Relaxed structures: Fm-3m Pt(110) on I-42d CuInS2(110)

4 cells of Pt(110) on 1 of CuInS2(110), with [1-11] along [1-11]; the film is strained by −0.3% and −1.2% in the plane and +1.5% along its normal. The learned potential PET-MAD placed the film on the substrate, for up to three pairs of terminations. DFT then relaxed up to 6 Å on each side of the interface, with the rest of the substrate held and the rest of the film rigid, and the same atoms of each slab alone.

The strained slab of Fm-3m Pt(110) alone (Pt36), relaxed in r2SCAN+rVV10:
36
Lattice="6.7768 0 0 -2.3177 6.3681 0 0 0 25.6" pbc="T T F"
Pt 3.47 0.065 7.329
Pt 1.196 1.657 7.329
Pt -1.077 3.249 7.329
Pt 3.426 4.841 7.329
Pt 5.721 0.861 8.525
Pt 3.448 2.453 8.525
Pt 1.174 4.045 8.525
Pt -1.1 5.637 8.525
Pt 3.468 0.064 10.031
Pt 1.195 1.656 10.031
Pt -1.079 3.248 10.031
Pt 3.424 4.84 10.031
Pt 5.72 0.86 11.393
Pt 3.446 2.452 11.393
Pt 1.172 4.044 11.393
Pt -1.101 5.636 11.393
Pt 3.468 0.064 12.808
Pt 1.194 1.656 12.808
Pt -1.079 3.248 12.808
Pt 3.424 4.84 12.808
Pt 5.721 0.86 14.191
Pt 3.447 2.452 14.191
Pt 1.173 4.044 14.191
Pt -1.1 5.636 14.191
Pt 3.471 0.065 15.6
Pt 1.198 1.657 15.6
Pt -1.076 3.249 15.6
Pt 3.427 4.841 15.6
Pt 5.727 0.863 17.098
Pt 3.453 2.455 17.098
Pt 1.18 4.047 17.098
Pt -1.094 5.639 17.098
Pt 3.478 0.067 18.312
Pt 1.205 1.659 18.312
Pt -1.069 3.251 18.312
Pt 3.434 4.843 18.312
